Relaxed structures from a DFT study of CH2CH(CH2)O adsorbed on Rh(211)

They can include metastable forms and reference structures, such as a clean host or a free molecule. Learned potentials proposed many of the starting structures, and made any amorphous part.

A slab (C3H5ORh72), relaxed in rev-vdW-DF2 with the first 36 atoms held:
81
Lattice="10.4379 0 0 -2.0876 10.227 0 0 0 25" pbc="T T F"
Rh 9.394 0.852 6
Rh 7.307 2.557 6
Rh 5.219 4.261 6
Rh 3.131 5.966 6
Rh 1.044 7.67 6
Rh -1.044 9.375 6
Rh 3.479 0 6.778
Rh 1.392 1.704 6.778
Rh -0.696 3.409 6.778
Rh 7.654 5.114 6.778
Rh 5.567 6.818 6.778
Rh 3.479 8.523 6.778
Rh 5.915 0.852 7.556
Rh 3.827 2.557 7.556
Rh 1.74 4.261 7.556
Rh -0.348 5.966 7.556
Rh 8.002 7.67 7.556
Rh 5.915 9.375 7.556
Rh 0 0 8.334
Rh 8.35 1.704 8.334
Rh 6.263 3.409 8.334
Rh 4.175 5.114 8.334
Rh 2.088 6.818 8.334
Rh 0 8.523 8.334
Rh 2.436 0.852 9.112
Rh 0.348 2.557 9.112
Rh 8.698 4.261 9.112
Rh 6.611 5.966 9.112
Rh 4.523 7.67 9.112
Rh 2.436 9.375 9.112
Rh 6.959 0 9.89
Rh 4.871 1.704 9.89
Rh 2.783 3.409 9.89
Rh 0.696 5.114 9.89
Rh -1.392 6.818 9.89
Rh 6.959 8.523 9.89
Rh 5.209 4.25 10.648
Rh 3.126 5.957 10.648
Rh 1.037 7.655 10.645
Rh 9.379 0.833 10.681
Rh 7.301 2.54 10.663
Rh -1.065 9.364 10.673
Rh 1.361 1.683 11.414
Rh 9.716 3.366 11.428
Rh 7.639 5.086 11.398
Rh 5.549 6.795 11.396
Rh 3.461 8.499 11.397
Rh 1.369 10.208 11.392
Rh 5.912 0.85 12.169
Rh 3.831 2.562 12.164
Rh 1.742 4.263 12.169
Rh -0.345 5.959 12.167
Rh 8.002 7.663 12.173
Rh 5.904 9.367 12.169
Rh 6.271 3.397 13.018
Rh 4.184 5.111 13.024
Rh 2.086 6.815 13.027
Rh 0 8.515 13.014
Rh 0.031 0.032 13.088
Rh 8.356 1.71 13.191
Rh 2.471 0.845 13.688
Rh 8.687 4.287 13.699
Rh 6.608 5.966 13.698
Rh 4.516 7.652 13.694
Rh 2.414 9.353 13.686
Rh 0.398 2.593 13.782
Rh 4.826 1.664 14.402
Rh 2.804 3.403 14.412
Rh 0.681 5.118 14.414
Rh 9.026 6.772 14.409
Rh 6.882 8.427 14.441
Rh 4.768 10.139 14.438
O 8.038 9.984 15.147
C 8.289 1.415 15.311
H 8.076 2.432 15.688
C 9.62 0.906 15.848
C 0.222 2.012 15.785
H 7.432 0.841 15.893
H 1.186 1.654 16.183
H -0.107 2.884 16.375
H 9.497 0.564 16.9

A slab (C3H5ORh72), relaxed in rev-vdW-DF2 with the first 36 atoms held:
81
Lattice="10.4379 0 0 -2.0876 10.227 0 0 0 25" pbc="T T F"
Rh 9.394 0.852 6
Rh 7.307 2.557 6
Rh 5.219 4.261 6
Rh 3.131 5.966 6
Rh 1.044 7.67 6
Rh -1.044 9.375 6
Rh 3.479 0 6.778
Rh 1.392 1.704 6.778
Rh -0.696 3.409 6.778
Rh 7.654 5.114 6.778
Rh 5.567 6.818 6.778
Rh 3.479 8.523 6.778
Rh 5.915 0.852 7.556
Rh 3.827 2.557 7.556
Rh 1.74 4.261 7.556
Rh -0.348 5.966 7.556
Rh 8.002 7.67 7.556
Rh 5.915 9.375 7.556
Rh 0 0 8.334
Rh 8.35 1.704 8.334
Rh 6.263 3.409 8.334
Rh 4.175 5.114 8.334
Rh 2.088 6.818 8.334
Rh 0 8.523 8.334
Rh 2.436 0.852 9.112
Rh 0.348 2.557 9.112
Rh 8.698 4.261 9.112
Rh 6.611 5.966 9.112
Rh 4.523 7.67 9.112
Rh 2.436 9.375 9.112
Rh 6.959 0 9.89
Rh 4.871 1.704 9.89
Rh 2.783 3.409 9.89
Rh 0.696 5.114 9.89
Rh -1.392 6.818 9.89
Rh 6.959 8.523 9.89
Rh 9.386 0.842 10.657
Rh 7.297 2.541 10.658
Rh 5.213 4.245 10.658
Rh 3.126 5.954 10.656
Rh 1.029 7.657 10.653
Rh -1.054 9.363 10.659
Rh 1.37 1.684 11.415
Rh 9.732 3.378 11.411
Rh 7.649 5.086 11.396
Rh 5.558 6.8 11.392
Rh 3.462 8.497 11.395
Rh 1.365 10.213 11.403
Rh 5.908 0.858 12.181
Rh 3.808 2.578 12.21
Rh 1.74 4.251 12.187
Rh -0.325 5.944 12.197
Rh 8.013 7.665 12.177
Rh 5.921 9.373 12.179
Rh 8.349 1.699 13.04
Rh 6.264 3.415 13.037
Rh 4.178 5.115 13.027
Rh 2.093 6.812 13.029
Rh 0.007 8.516 13.035
Rh 8.349 10.223 13.039
Rh 2.445 0.818 13.69
Rh 8.681 4.256 13.686
Rh 6.605 5.962 13.693
Rh 4.526 7.662 13.694
Rh 2.443 9.349 13.69
Rh 0.311 2.529 13.789
Rh 4.875 1.634 14.407
Rh 9.017 6.776 14.407
Rh 6.935 8.475 14.417
Rh 4.844 10.181 14.413
Rh 2.806 3.329 14.522
Rh 0.643 5.125 14.461
C 0.054 2.415 15.873
O 1.66 4.287 16.011
H -0.089 1.348 16.113
H 9.58 2.973 16.137
H 2.339 1.077 16.179
C 2.522 2.161 16.262
C 1.277 2.975 16.568
H 3.369 2.368 16.932
H 1.09 3.132 17.651

A slab (C3H5ORh72), relaxed in rev-vdW-DF2 with the first 36 atoms held:
81
Lattice="10.4379 0 0 -2.0876 10.227 0 0 0 25" pbc="T T F"
Rh 9.394 0.852 6
Rh 7.307 2.557 6
Rh 5.219 4.261 6
Rh 3.131 5.966 6
Rh 1.044 7.67 6
Rh -1.044 9.375 6
Rh 3.479 0 6.778
Rh 1.392 1.704 6.778
Rh -0.696 3.409 6.778
Rh 7.654 5.114 6.778
Rh 5.567 6.818 6.778
Rh 3.479 8.523 6.778
Rh 5.915 0.852 7.556
Rh 3.827 2.557 7.556
Rh 1.74 4.261 7.556
Rh -0.348 5.966 7.556
Rh 8.002 7.67 7.556
Rh 5.915 9.375 7.556
Rh 0 0 8.334
Rh 8.35 1.704 8.334
Rh 6.263 3.409 8.334
Rh 4.175 5.114 8.334
Rh 2.088 6.818 8.334
Rh 0 8.523 8.334
Rh 2.436 0.852 9.112
Rh 0.348 2.557 9.112
Rh 8.698 4.261 9.112
Rh 6.611 5.966 9.112
Rh 4.523 7.67 9.112
Rh 2.436 9.375 9.112
Rh 6.959 0 9.89
Rh 4.871 1.704 9.89
Rh 2.783 3.409 9.89
Rh 0.696 5.114 9.89
Rh -1.392 6.818 9.89
Rh 6.959 8.523 9.89
Rh 7.298 2.545 10.649
Rh 1.039 7.658 10.646
Rh 9.389 0.832 10.664
Rh 5.204 4.249 10.653
Rh 3.126 5.959 10.651
Rh -1.065 9.364 10.675
Rh 1.362 1.677 11.426
Rh 9.729 3.38 11.409
Rh 7.637 5.086 11.399
Rh 5.547 6.793 11.396
Rh 3.463 8.503 11.403
Rh 1.37 10.205 11.396
Rh 5.918 0.853 12.179
Rh 3.821 2.558 12.171
Rh 1.731 4.252 12.174
Rh -0.344 5.96 12.166
Rh 8.004 7.656 12.172
Rh 5.912 9.373 12.165
Rh 8.333 1.718 12.997
Rh 6.255 3.402 13.026
Rh 4.172 5.116 13.03
Rh 2.079 6.816 13.036
Rh 0.002 8.516 13.015
Rh 0.012 0.03 13.119
Rh 2.469 0.85 13.701
Rh 8.68 4.258 13.688
Rh 6.604 5.956 13.699
Rh 4.515 7.663 13.7
Rh 2.427 9.368 13.703
Rh 0.317 2.559 13.803
Rh 4.844 1.676 14.411
Rh 2.77 3.391 14.412
Rh 0.667 5.093 14.413
Rh 9.025 6.755 14.406
Rh 6.887 8.418 14.433
Rh 4.874 10.205 14.424
O 8.083 9.897 15.18
C -0.076 2.008 15.789
C 9.602 0.705 16.014
C 8.075 0.814 15.953
H 7.747 1.858 16.081
H 0.93 1.924 16.236
H 9.831 2.842 16.276
H 7.611 0.191 16.746
H 9.851 0.362 17.044

A slab (C3H5ORh72), relaxed in rev-vdW-DF2 with the first 36 atoms held:
81
Lattice="10.4379 0 0 -2.0876 10.227 0 0 0 25" pbc="T T F"
Rh 9.394 0.852 6
Rh 7.307 2.557 6
Rh 5.219 4.261 6
Rh 3.131 5.966 6
Rh 1.044 7.67 6
Rh -1.044 9.375 6
Rh 3.479 0 6.778
Rh 1.392 1.704 6.778
Rh -0.696 3.409 6.778
Rh 7.654 5.114 6.778
Rh 5.567 6.818 6.778
Rh 3.479 8.523 6.778
Rh 5.915 0.852 7.556
Rh 3.827 2.557 7.556
Rh 1.74 4.261 7.556
Rh -0.348 5.966 7.556
Rh 8.002 7.67 7.556
Rh 5.915 9.375 7.556
Rh 0 0 8.334
Rh 8.35 1.704 8.334
Rh 6.263 3.409 8.334
Rh 4.175 5.114 8.334
Rh 2.088 6.818 8.334
Rh 0 8.523 8.334
Rh 2.436 0.852 9.112
Rh 0.348 2.557 9.112
Rh 8.698 4.261 9.112
Rh 6.611 5.966 9.112
Rh 4.523 7.67 9.112
Rh 2.436 9.375 9.112
Rh 6.959 0 9.89
Rh 4.871 1.704 9.89
Rh 2.783 3.409 9.89
Rh 0.696 5.114 9.89
Rh -1.392 6.818 9.89
Rh 6.959 8.523 9.89
Rh 9.382 0.842 10.658
Rh 7.301 2.548 10.657
Rh 5.213 4.249 10.659
Rh 3.123 5.952 10.656
Rh 1.034 7.658 10.662
Rh -1.059 9.361 10.659
Rh 1.367 1.686 11.4
Rh 9.721 3.395 11.413
Rh 7.647 5.085 11.42
Rh 5.562 6.793 11.399
Rh 3.459 8.498 11.396
Rh 1.373 10.205 11.395
Rh 5.916 0.853 12.176
Rh 3.822 2.558 12.179
Rh 1.738 4.255 12.167
Rh -0.359 5.956 12.207
Rh 8.017 7.652 12.2
Rh 5.921 9.37 12.178
Rh 0.002 0 13.039
Rh 8.349 1.71 13.036
Rh 6.26 3.405 13.034
Rh 4.173 5.118 13.038
Rh 2.081 6.81 13.042
Rh -0.008 8.507 13.042
Rh 2.431 0.834 13.695
Rh 0.352 2.546 13.69
Rh 6.59 5.969 13.691
Rh 4.505 7.666 13.693
Rh 2.423 9.366 13.695
Rh 8.682 4.242 13.814
Rh 4.834 1.656 14.415
Rh 2.766 3.36 14.407
Rh 6.897 8.51 14.412
Rh 4.829 10.187 14.414
Rh 0.71 5.058 14.459
Rh 9.021 6.833 14.469
C 8.389 4.004 15.879
H 8.684 2.97 16.123
H 7.311 4.136 16.061
O 8.857 6.351 16.326
C 0.274 4.812 16.462
C 9.214 5.019 16.664
H 0.594 3.815 16.805
H 0.864 5.6 16.961
H 8.973 4.913 17.751

A slab (C3H5ORh72), relaxed in rev-vdW-DF2 with the first 36 atoms held:
81
Lattice="10.4379 0 0 -2.0876 10.227 0 0 0 25" pbc="T T F"
Rh 9.394 0.852 6
Rh 7.307 2.557 6
Rh 5.219 4.261 6
Rh 3.131 5.966 6
Rh 1.044 7.67 6
Rh -1.044 9.375 6
Rh 3.479 0 6.778
Rh 1.392 1.704 6.778
Rh -0.696 3.409 6.778
Rh 7.654 5.114 6.778
Rh 5.567 6.818 6.778
Rh 3.479 8.523 6.778
Rh 5.915 0.852 7.556
Rh 3.827 2.557 7.556
Rh 1.74 4.261 7.556
Rh -0.348 5.966 7.556
Rh 8.002 7.67 7.556
Rh 5.915 9.375 7.556
Rh 0 0 8.334
Rh 8.35 1.704 8.334
Rh 6.263 3.409 8.334
Rh 4.175 5.114 8.334
Rh 2.088 6.818 8.334
Rh 0 8.523 8.334
Rh 2.436 0.852 9.112
Rh 0.348 2.557 9.112
Rh 8.698 4.261 9.112
Rh 6.611 5.966 9.112
Rh 4.523 7.67 9.112
Rh 2.436 9.375 9.112
Rh 6.959 0 9.89
Rh 4.871 1.704 9.89
Rh 2.783 3.409 9.89
Rh 0.696 5.114 9.89
Rh -1.392 6.818 9.89
Rh 6.959 8.523 9.89
Rh 7.302 2.547 10.648
Rh 3.13 5.959 10.649
Rh 1.037 7.659 10.647
Rh 9.395 0.829 10.683
Rh 5.213 4.255 10.651
Rh -1.058 9.363 10.66
Rh 1.374 1.678 11.431
Rh 9.731 3.379 11.413
Rh 7.639 5.087 11.402
Rh 5.55 6.793 11.395
Rh 3.456 8.501 11.399
Rh 1.363 10.211 11.411
Rh 5.907 0.856 12.164
Rh 3.819 2.56 12.173
Rh 1.733 4.244 12.174
Rh -0.35 5.959 12.169
Rh 8.002 7.662 12.179
Rh 5.896 9.368 12.171
Rh 0.025 0.007 13.046
Rh 8.331 1.712 13.011
Rh 6.258 3.408 13.033
Rh 4.17 5.112 13.033
Rh 2.072 6.802 13.028
Rh 0.024 8.506 13.001
Rh 8.686 4.256 13.694
Rh 6.598 5.961 13.704
Rh 4.512 7.659 13.696
Rh 2.437 9.355 13.686
Rh 2.474 0.863 13.794
Rh 0.323 2.543 13.807
Rh 4.877 1.675 14.41
Rh 2.774 3.414 14.42
Rh 0.664 5.088 14.412
Rh 9.02 6.757 14.417
Rh 4.818 10.196 14.409
Rh 6.84 8.441 14.461
O 8.407 9.645 15.026
C -0.145 1.773 15.711
C 2.023 0.486 15.814
H 9.196 1.707 15.794
C 0.511 0.428 15.957
H 0.404 9.749 16.07
H 0.229 2.514 16.437
H 2.443 1.279 16.455
H 0.229 0.047 16.965
